Relaxed surfaces of GeSn2N4 (Fd-3m)

Miller indices refer to the conventional cell with roughly a = 8.7 Å. A slab's termination, or an adsorbate's site, needn't be the most stable one. Unless it was free, the lattice is the bulk crystal's, which may come from another functional.

A (311) slab (16 Ge, 64 N and 32 Sn atoms), relaxed in r2SCAN+rVV10:
112
Lattice="10.7096 0 0 3.5699 11.8399 0 0 0 24.8261" pbc="T T F"
Sn 6.246 6.185 7.074
N 6.434 1.605 7.624
N 7.148 4.399 7.724
N 7.968 7.186 7.738
N 9.06 9.855 7.692
N 1.087 1.316 7.828
N 2.743 7.219 7.823
N 3.854 10.174 7.899
N 2.04 4.192 7.956
Sn 9.255 11.742 8.31
Sn 8.799 5.414 8.404
Ge 10.205 1.81 8.531
Sn 2.775 2.36 8.548
Sn 3.571 5.412 8.536
Ge 11.867 7.682 8.515
Sn 4.427 8.315 8.53
Sn 5.441 11.319 8.551
Ge 6.36 3.054 8.737
Ge 8.057 8.737 8.755
N 8.999 0.591 9.043
N 11.601 9.38 9.035
N 3.7 0.492 9.106
N 4.535 3.509 9.098
N 9.866 3.563 9.057
N 10.682 6.359 9.058
N 5.335 6.465 9.094
N 6.285 9.382 9.077
Sn 13.343 10.529 9.557
Sn 11.661 4.533 9.726
N 8.073 5.632 10.42
N 9.718 11.608 10.403
N 1.843 2.646 10.497
N 7.203 2.726 10.479
N 2.691 5.645 10.492
N 8.94 8.547 10.481
N 3.546 8.629 10.46
N 4.496 11.579 10.476
Ge 6.25 6.189 10.777
Sn 8.011 0.818 10.926
Sn 10.668 9.707 10.925
Ge 4.394 0.286 10.95
Sn 3.566 3.763 11.15
Sn 8.956 3.768 11.094
Sn 9.822 6.701 11.091
Sn 5.288 9.712 11.137
Ge 2.677 7.274 11.479
N 12.437 10.786 11.549
Ge 0.951 1.318 11.553
N 9.824 1.882 11.727
N 10.72 4.834 11.66
N 11.562 7.817 11.707
N 5.351 4.83 11.775
N 6.22 7.832 11.76
N 4.449 1.926 11.872
N 7.072 10.74 11.859
Sn 6.27 2.969 12.424
Sn 8.01 8.87 12.402
N 7.207 1.1 12.967
N 9.831 9.914 12.954
N 2.717 4.022 13.119
N 8.06 4.008 13.066
N 8.928 7.01 13.051
N 4.455 9.957 13.099
N 3.56 7.006 13.166
N 1.842 1.054 13.277
Ge 11.602 4.566 13.347
Ge 13.328 10.522 13.273
Sn 8.991 2.128 13.689
Sn 4.457 5.139 13.735
Sn 5.324 8.072 13.732
Sn 10.714 8.077 13.676
Sn 3.611 2.133 13.901
Sn 6.268 11.022 13.9
Ge 9.885 11.554 13.876
Ge 8.029 5.651 14.049
N 5.339 3.293 14.345
N 11.588 6.195 14.335
N 7.076 9.114 14.347
N 12.436 9.194 14.329
N 4.562 0.232 14.423
N 9.784 0.261 14.35
N 10.734 3.211 14.366
N 6.207 6.208 14.406
Sn 2.618 7.307 15.1
Sn 0.936 1.311 15.269
N 7.995 2.458 15.749
N 8.944 5.374 15.732
N 9.745 8.331 15.728
N 10.579 11.347 15.72
N 2.679 2.46 15.791
N 3.597 5.481 15.768
N 4.413 8.277 15.769
N 5.281 11.249 15.783
Ge 6.223 3.103 16.071
Ge 7.919 8.786 16.089
Sn 8.838 0.521 16.275
Sn 9.853 3.525 16.296
Ge 2.412 4.157 16.312
Sn 10.708 6.428 16.29
Sn 11.505 9.48 16.278
Ge 4.074 10.03 16.295
Sn 5.481 6.425 16.422
Sn 5.025 0.098 16.516
N 10.425 1.666 16.927
N 12.24 7.648 16.871
N 11.536 4.621 17.003
N 13.192 10.524 16.998
N 5.22 1.985 17.134
N 6.312 4.654 17.088
N 7.132 7.441 17.102
N 7.845 10.235 17.202
Sn 8.034 5.655 17.752

A (311) slab (16 Ge, 64 N and 32 Sn atoms), relaxed in r2SCAN+rVV10:
112
Lattice="10.7096 0 0 3.5699 11.8399 0 0 0 24.8261" pbc="T T F"
Sn 6.252 6.175 7.079
N 6.267 1.646 7.587
N 8.946 9.89 7.637
N 7.151 4.393 7.74
N 7.967 7.177 7.747
N 1.091 1.315 7.831
N 2.746 7.218 7.823
N 3.853 10.175 7.896
N 2.04 4.19 7.955
Sn 9.246 11.737 8.308
Sn 8.806 5.412 8.408
Ge 10.207 1.805 8.534
Sn 3.567 5.414 8.543
Ge 11.87 7.686 8.517
Sn 4.424 8.316 8.538
Sn 2.78 2.359 8.551
Sn 5.441 11.317 8.556
Ge 6.339 3.053 8.744
Ge 8.044 8.746 8.744
N 8.994 0.593 9.035
N 11.604 9.38 9.031
N 3.694 0.493 9.119
N 4.525 3.521 9.125
N 9.868 3.562 9.057
N 10.687 6.357 9.057
N 5.336 6.464 9.093
N 6.273 9.378 9.094
Sn 13.336 10.531 9.547
Sn 11.661 4.53 9.728
N 8.072 5.631 10.421
N 9.718 11.608 10.397
N 1.842 2.647 10.5
N 7.199 2.724 10.474
N 2.689 5.646 10.496
N 8.939 8.549 10.469
N 3.548 8.628 10.466
N 4.496 11.579 10.478
Ge 6.251 6.189 10.782
Sn 8.013 0.818 10.921
Sn 10.669 9.706 10.916
Ge 4.393 0.287 10.955
Sn 8.954 3.767 11.092
Sn 9.823 6.703 11.087
Sn 5.283 9.715 11.142
Sn 3.563 3.763 11.158
Ge 2.679 7.276 11.48
N 12.437 10.786 11.545
Ge 0.952 1.317 11.553
N 9.824 1.882 11.723
N 10.718 4.834 11.659
N 11.562 7.818 11.704
N 5.352 4.831 11.781
N 6.222 7.831 11.764
N 4.448 1.925 11.879
N 7.073 10.74 11.864
Sn 6.269 2.967 12.428
Sn 8.011 8.873 12.398
N 9.831 9.915 12.947
N 7.206 1.1 12.962
N 8.928 7.009 13.045
N 2.717 4.022 13.122
N 8.057 4.009 13.062
N 4.456 9.958 13.103
N 3.562 7.006 13.167
N 1.842 1.054 13.281
Ge 11.601 4.564 13.346
Ge 13.328 10.523 13.274
Sn 8.996 2.125 13.685
Sn 4.457 5.137 13.74
Sn 5.326 8.073 13.734
Sn 10.717 8.077 13.669
Sn 3.611 2.133 13.91
Sn 6.266 11.022 13.905
Ge 9.887 11.553 13.871
Ge 8.028 5.651 14.044
N 9.783 0.261 14.348
N 11.59 6.194 14.33
N 12.437 9.193 14.326
N 4.561 0.231 14.43
N 10.731 3.212 14.361
N 5.341 3.291 14.357
N 6.207 6.209 14.405
N 7.08 9.116 14.352
Sn 2.618 7.31 15.098
Sn 0.943 1.309 15.279
N 8.007 2.462 15.732
N 8.944 5.376 15.733
N 9.755 8.319 15.701
N 10.586 11.347 15.707
N 2.676 2.46 15.795
N 3.593 5.483 15.769
N 4.412 8.278 15.769
N 5.285 11.247 15.791
Ge 6.235 3.094 16.082
Ge 7.94 8.787 16.082
Sn 8.838 0.522 16.27
Sn 9.856 3.524 16.288
Ge 2.409 4.154 16.309
Sn 10.713 6.425 16.283
Sn 11.5 9.481 16.275
Ge 4.073 10.034 16.292
Sn 5.473 6.428 16.418
Sn 5.033 0.103 16.518
N 10.426 1.665 16.93
N 12.24 7.65 16.871
N 11.534 4.622 17.003
N 13.188 10.525 16.995
N 6.312 4.663 17.079
N 7.128 7.447 17.086
N 5.333 1.95 17.189
N 8.012 10.194 17.239
Sn 8.027 5.664 17.747

A (311) slab (8 Ge, 32 N and 16 Sn atoms), relaxed in r2SCAN+rVV10 with the first 23 atoms held:
56
Lattice="6.1832 0 0 -3.0916 10.2536 0 0 0 24.1839" pbc="T T F"
Ge -1.546 9.788 10.123
Sn 0 2.796 10.453
Sn 3.092 2.796 10.453
Sn 1.546 7.923 10.453
Ge -1.546 6.059 10.782
N 1.546 4.179 11.083
N 4.637 4.163 11.117
N 0.027 9.313 11.129
N 3.065 9.313 11.129
Sn 4.637 0.466 11.771
N -0.027 1.872 12.413
N 3.118 1.872 12.413
N 1.546 7.023 12.424
N -1.546 7.007 12.458
Ge 1.546 5.127 12.76
Sn 4.637 3.263 13.089
Sn 0 8.389 13.089
Sn 3.092 8.389 13.089
Ge 1.546 1.398 13.419
N 1.546 9.772 13.72
N -0.027 4.653 13.765
N 3.118 4.653 13.765
N -1.546 9.756 13.754
N -0.102 0.733 7.121
N 3.193 0.733 7.121
N -1.546 6.142 7.216
N 1.546 6.35 7.259
Sn 1.546 1.813 7.716
Ge 4.637 4.476 7.886
Sn -0.039 7.517 7.862
Sn 3.131 7.517 7.862
Ge 4.637 0.469 8.232
N 0.055 3.672 8.405
N 3.037 3.672 8.405
N -1.546 8.956 8.366
N 1.546 8.866 8.513
Sn 1.546 5.13 9.002
N 1.546 1.406 9.789
N 0.002 6.532 9.8
N 3.09 6.532 9.8
N 4.637 1.453 9.887
Sn -1.546 6.039 14.461
N 1.546 2.372 15.106
N -0.063 7.494 15.108
N 3.155 7.494 15.108
N 4.637 2.312 15.163
Ge 4.637 0.432 15.502
Sn 0.023 3.76 15.714
Sn 3.069 3.76 15.714
Ge 1.546 6.751 15.667
Sn -1.546 9.061 15.766
N 4.637 4.945 16.286
N 1.546 5.115 16.346
N 0.036 0.045 16.469
N 3.056 0.045 16.469
Sn 1.546 1.414 17.113

A (111) slab (12 Ge, 48 N and 24 Sn atoms), relaxed in r2SCAN+rVV10:
84
Lattice="6.1832 0 0 0 10.7096 0 0 0 29.4256" pbc="T T F"
Sn 4.637 2.66 6.835
N 4.637 0.989 8.332
N 3.155 3.508 8.325
N 6.12 3.508 8.325
Ge 1.546 4.409 8.284
Ge 4.637 9.85 8.303
N 1.546 6.161 8.43
N 3.111 8.958 8.405
N 6.163 8.958 8.405
N 1.546 0.936 8.593
N 4.637 6.198 8.556
Sn 0.002 7.147 9.507
Sn 3.09 7.147 9.507
Sn 1.546 9.813 9.513
Sn 0.003 1.776 9.661
Sn 3.089 1.776 9.661
Sn 4.637 4.468 9.661
N 1.546 8.029 10.808
N 1.546 2.707 10.926
N 4.637 2.678 10.878
N 0.002 5.356 10.932
N 3.09 5.356 10.932
N 4.637 8.028 10.92
N 3.1 10.703 10.933
N 6.175 10.703 10.933
Ge 1.546 4.483 11.616
Ge 4.637 9.799 11.611
Sn 4.637 6.273 12.137
Sn 1.546 0.87 12.155
Ge 4.637 2.682 12.829
Ge 1.546 8.029 12.779
N 4.637 4.496 13.449
N 3.113 7.13 13.441
N 6.162 7.13 13.441
N 1.546 9.838 13.445
N 0.027 1.768 13.45
N 3.065 1.768 13.45
N 1.546 4.466 13.532
N 4.637 9.814 13.532
Sn 1.546 2.677 14.713
Sn 0 5.362 14.707
Sn 3.091 5.362 14.707
Sn 4.637 8.032 14.713
Sn 0 10.702 14.719
Sn 3.091 10.702 14.719
N 1.546 0.889 15.893
N 4.637 6.251 15.894
N 4.637 0.859 15.976
N 0.027 3.586 15.975
N 3.065 3.586 15.975
N 1.546 6.226 15.981
N 3.113 8.934 15.985
N 6.162 8.934 15.985
Ge 4.637 2.673 16.596
Ge 1.546 8.035 16.646
Sn 1.546 4.485 17.27
Sn 4.637 9.791 17.288
Ge 1.546 0.871 17.809
Ge 4.637 6.266 17.814
N 1.546 2.647 18.499
N 4.637 2.677 18.548
N 3.1 5.361 18.493
N 6.175 5.361 18.493
N 4.637 8.036 18.506
N 0.002 10.708 18.494
N 3.09 10.708 18.494
N 1.546 8.035 18.617
Sn 4.637 0.887 19.764
Sn 0.003 3.579 19.765
Sn 3.089 3.579 19.765
Sn 1.546 6.251 19.913
Sn 0.002 8.918 19.919
Sn 3.09 8.918 19.919
N 1.546 4.419 20.832
N 4.637 9.866 20.87
N 3.111 7.106 21.02
N 6.163 7.106 21.02
N 1.546 9.903 20.996
Ge 1.546 0.946 21.142
N 3.155 1.847 21.101
N 6.12 1.847 21.101
N 4.637 4.365 21.093
Ge 4.637 6.215 21.123
Sn 4.637 2.695 22.591

A (100) slab (12 Ge, 48 N and 24 Sn atoms), relaxed in r2SCAN+rVV10:
84
Lattice="8.7443 0 0 0 8.7443 0 0 0 27.3965" pbc="T T F"
Ge 1.093 7.651 7.191
N 6.795 1.95 8.223
N 2.161 2.197 8.161
N 0.025 4.361 8.161
N 4.136 4.608 8.223
N 6.547 6.584 8.161
N 4.383 8.719 8.161
Sn 0.085 2.228 8.3
Sn 2.101 4.33 8.3
N 2.172 6.571 8.265
Sn 4.415 6.643 8.303
N 0.014 8.731 8.265
Sn 6.516 8.659 8.303
Ge 3.282 1.094 9.249
Ge 7.649 5.464 9.249
Sn 6.567 2.181 10.345
Sn 4.363 4.377 10.345
N 4.402 2.213 10.376
N 6.528 4.345 10.376
N 0.02 6.581 10.434
N 2.166 8.721 10.434
Sn 8.738 0.011 10.459
N 0.008 2.177 10.451
N 2.178 4.381 10.451
Sn 2.193 6.547 10.459
N 4.362 6.565 10.454
N 6.569 8.738 10.454
Ge 1.093 3.279 11.55
Ge 5.465 7.651 11.555
Sn 2.202 0.001 12.608
N 4.36 0.025 12.649
N 2.221 2.164 12.631
Sn 4.383 2.182 12.57
N 6.543 2.204 12.553
N 4.387 4.354 12.553
Sn 6.548 4.376 12.57
N 8.71 4.394 12.631
N 6.57 6.534 12.649
N 2.163 6.579 12.611
Sn 8.729 6.558 12.608
N 0.023 8.724 12.611
Ge 7.636 1.093 13.698
Ge 3.294 5.465 13.698
N 4.36 2.162 14.748
N 6.57 4.397 14.748
N 2.221 0.022 14.765
Sn 4.383 0.004 14.826
N 0.023 2.207 14.785
Sn 2.202 2.185 14.788
N 2.163 4.351 14.785
Sn 8.729 4.373 14.788
N 8.71 6.536 14.765
N 4.387 6.576 14.843
Sn 6.548 6.555 14.826
N 6.543 8.726 14.843
Ge 5.465 3.279 15.841
Ge 1.093 7.651 15.846
N 0.008 0.009 16.945
N 6.569 2.193 16.943
Sn 8.738 2.175 16.937
Sn 2.193 4.383 16.937
N 4.362 4.365 16.943
N 2.178 6.549 16.945
N 2.166 2.209 16.963
N 0.02 4.349 16.963
N 6.528 6.586 17.021
N 4.402 8.717 17.021
Sn 6.567 0.005 17.052
Sn 4.363 6.553 17.052
Ge 3.282 1.092 18.147
Ge 7.649 5.466 18.147
N 0.014 2.199 19.131
Sn 6.516 2.271 19.093
Sn 4.415 4.287 19.093
N 2.172 4.359 19.131
Sn 2.101 6.601 19.097
Sn 0.085 8.702 19.097
N 6.795 0.236 19.173
N 4.383 2.212 19.236
N 6.547 4.346 19.236
N 4.136 6.322 19.173
N 0.025 6.569 19.236
N 2.161 8.733 19.236
Ge 1.093 3.279 20.206

A (310) slab (16 Ge, 64 N and 32 Sn atoms), relaxed in r2SCAN+rVV10:
112
Lattice="8.7443 0 0 0 13.826 0 0 0 25.3645" pbc="T T F"
N 2.164 12.218 7.007
Sn 4.511 5.528 7.11
N 2.35 5.491 7.15
N 4.421 7.559 7.746
N 0.287 7.703 7.818
Sn 1.987 0.24 7.878
N 4.04 0.716 7.944
Sn 2.345 7.509 7.856
Ge 3.054 11.243 8.114
Ge 1.43 4.34 8.159
Sn 8.692 9.638 8.364
N 6.597 9.774 8.38
N 8.64 13.697 8.393
Sn 4.424 2.617 8.54
N 6.584 2.61 8.54
N 2.125 2.696 8.456
N 2.139 9.686 8.492
Ge 5.482 8.292 9.099
N 8.669 12.431 9.062
N 4.436 4.711 9.165
N 8.719 4.864 9.208
Sn 6.615 11.681 9.231
Sn 6.58 4.572 9.251
N 4.442 11.77 9.253
Ge 7.591 1.249 9.353
N 6.591 6.799 9.765
Sn 8.731 6.945 9.769
Sn 4.32 0.009 9.933
N 2.215 6.877 9.909
N 6.413 13.726 9.978
N 2.193 13.818 10.032
N 8.725 9.061 10.503
Sn 2.167 2.054 10.593
N 4.342 2.08 10.646
Ge 3.319 5.493 10.616
Sn 2.136 8.965 10.574
N 4.335 8.997 10.556
N 0.017 2.095 10.704
Ge 1.064 12.522 10.714
N 2.187 4.105 11.32
Sn 0.037 4.172 11.346
N 6.602 4.16 11.329
N 2.167 11.044 11.265
Sn 4.364 11.047 11.273
N 6.563 11.086 11.274
N 8.741 6.245 11.884
Sn 6.592 6.254 11.923
Ge 5.449 2.755 12.037
N 4.435 6.204 11.979
Ge 7.654 9.685 11.967
N 4.365 13.103 11.997
Sn 6.508 13.123 12.033
N 8.677 13.181 12.092
N 2.19 8.323 12.638
Sn 4.365 8.273 12.613
N 6.538 8.272 12.643
N 2.166 1.406 12.721
N 6.562 1.355 12.727
Sn 8.738 1.405 12.752
Ge 1.077 6.924 13.328
N 4.305 10.323 13.272
Sn 2.136 10.382 13.332
Sn 2.22 3.424 13.441
N 0.063 3.474 13.386
N 8.737 10.401 13.368
Ge 3.282 13.82 13.398
N 4.369 3.433 13.481
N 2.23 5.518 14.036
Sn 4.41 5.506 14.019
N 6.559 5.573 14.044
N 2.191 12.418 14.091
N 6.539 12.46 14.099
Sn 8.736 12.457 14.091
Ge 7.691 4.185 14.748
N 4.389 7.583 14.66
N 8.714 7.598 14.718
Ge 5.436 10.982 14.651
Sn 6.509 0.713 14.791
N 8.707 0.681 14.808
Sn 6.539 7.625 14.772
N 4.353 0.617 14.861
N 6.565 9.687 15.332
Sn 8.692 9.669 15.431
N 2.041 9.778 15.386
N 6.587 2.801 15.456
Sn 4.359 2.734 15.596
N 2.219 2.879 15.6
Ge 3.218 8.43 16.011
Sn 2.208 5.107 16.113
N 0.07 11.734 16.112
Sn 2.243 11.823 16.133
N 4.347 4.814 16.157
N 0.064 4.967 16.2
Ge 1.11 1.386 16.266
N 4.296 11.073 16.303
Sn 0.052 7.061 16.824
N 2.212 7.068 16.824
N 6.497 6.982 16.909
N 6.511 13.818 16.872
Sn 4.319 0.04 17.001
N 4.268 9.808 16.971
N 2.225 13.73 16.984
Ge 5.802 5.338 17.206
Ge 7.426 12.261 17.25
N 8.413 8.962 17.421
N 4.659 1.975 17.547
Sn 6.718 2.17 17.508
Sn 6.359 9.438 17.486
N 0.049 2.119 17.619
N 6.722 4.187 18.214
Sn 0.139 4.15 18.255
N 6.536 11.287 18.357
